Relaxed crystal structures

CaAg2HfO4 (P42/nnm), relaxed in r2SCAN:
{"group": "P4_2/nnm", "origin": 2, "cell": {"a": 5.101, "c": 12.35}, "sites": [["Ag", "4e", 0, 0, 0.5], ["Ca", "2a", 0.25, 0.75, 0.25], ["Hf", "2b", 0.75, 0.25, 0.25], ["O", "8m", 0.0225, 0.9775, 0.6648]]}

CaAg2HfO4 (P2/c), relaxed in r2SCAN:
{"group": "P2/c", "cell": {"a": 6.557, "b": 6.821, "c": 5.749, "beta": 107.28}, "sites": [["Hf", "2e", 0, 0.1267, 0.25], ["Ca", "2e", 0, 0.6226, 0.25], ["Ag", "2f", 0.5, 0.1084, 0.75], ["Ag", "2f", 0.5, 0.651, 0.75], ["O", "4g", 0.1663, 0.1047, 0.6245], ["O", "4g", 0.1733, 0.6531, 0.6645]]}

CaAg2HfO4 (C2/m), relaxed in r2SCAN:
{"group": "C2/m", "cell": {"a": 12.632, "b": 3.309, "c": 5.959, "beta": 99.39}, "sites": [["Hf", "2a", 0, 0, 0], ["Ca", "2d", 0, 0.5, 0.5], ["Ag", "4i", 0.2482, 0, 0.7786], ["O", "4i", 0.0834, 0, 0.7316], ["O", "4i", 0.4154, 0, 0.8309]]}

CaAg2HfO4 (P2), relaxed in r2SCAN:
{"group": "P2", "cell": {"a": 6.554, "b": 10.129, "c": 5.808, "beta": 107.38}, "sites": [["Hf", "1a", 0, 0, 0], ["Hf", "1a", 0, 0.3327, 0], ["Ca", "1a", 0, 0.6614, 0], ["Ca", "1b", 0, 0.1659, 0.5], ["Ca", "1b", 0, 0.496, 0.5], ["Hf", "1b", 0, 0.8305, 0.5], ["Ag", "1d", 0.5, 0.9941, 0.5], ["Ag", "1d", 0.5, 0.322, 0.5], ["Ag", "1d", 0.5, 0.6829, 0.5], ["Ag", "1c", 0.5, 0.1616, 0], ["Ag", "1c", 0.5, 0.4778, 0], ["Ag", "1c", 0.5, 0.8468, 0], ["O", "2e", 0.1658, 0.9858, 0.37], ["O", "2e", 0.1725, 0.3264, 0.3607], ["O", "2e", 0.1725, 0.6853, 0.4119], ["O", "2e", 0.1683, 0.1576, 0.9193], ["O", "2e", 0.1734, 0.4784, 0.9081], ["O", "2e", 0.167, 0.8497, 0.8738]]}

CaAg2HfO4 (C2/c), relaxed in r2SCAN:
{"group": "C2/c", "cell": {"a": 13.055, "b": 6.806, "c": 5.751, "beta": 106.74}, "sites": [["Hf", "4e", 0, 0.1266, 0.25], ["Ca", "4e", 0, 0.6228, 0.25], ["Ag", "8f", 0.2488, 0.1283, 0.7377], ["O", "8f", 0.0829, 0.1046, 0.6228], ["O", "8f", 0.0873, 0.6532, 0.6624]]}

CaAg2HfO4 (Pbcn), relaxed in r2SCAN:
{"group": "Pbcn", "cell": {"a": 12.491, "b": 6.806, "c": 5.75}, "sites": [["Hf", "4c", 0, 0.1267, 0.25], ["Ca", "4c", 0, 0.6227, 0.25], ["Ag", "8d", 0.2487, 0.1291, 0.5863], ["O", "8d", 0.0829, 0.1046, 0.5682], ["O", "8d", 0.0875, 0.6532, 0.606]]}

CaAg2HfO4 (Pbcm), relaxed in r2SCAN:
{"group": "Pbcm", "cell": {"a": 6.822, "b": 5.75, "c": 12.532}, "sites": [["Hf", "4c", 0.1266, 0.25, 0], ["Ca", "4c", 0.6226, 0.25, 0], ["Ag", "4d", 0.1071, 0.5739, 0.25], ["Ag", "4d", 0.6502, 0.5979, 0.25], ["O", "8e", 0.1046, 0.5684, 0.0831], ["O", "8e", 0.6532, 0.6049, 0.0864]]}

Ag2MgHfO4 (Pbcn), relaxed in r2SCAN:
{"group": "Pbcn", "cell": {"a": 12.472, "b": 6.335, "c": 5.477}, "sites": [["Hf", "4c", 0, 0.1392, 0.25], ["Mg", "4c", 0, 0.6217, 0.25], ["Ag", "8d", 0.2509, 0.1228, 0.5817], ["O", "8d", 0.0829, 0.1196, 0.5821], ["O", "8d", 0.0831, 0.6264, 0.5824]]}

Ag2MgHfO4 (C2/m), relaxed in r2SCAN:
{"group": "C2/m", "cell": {"a": 12.618, "b": 3.19, "c": 5.451, "beta": 99.1}, "sites": [["Hf", "2a", 0, 0, 0], ["Mg", "2d", 0, 0.5, 0.5], ["Ag", "4i", 0.2464, 0, 0.7477], ["O", "4i", 0.0806, 0, 0.6996], ["O", "4i", 0.4151, 0, 0.81]]}
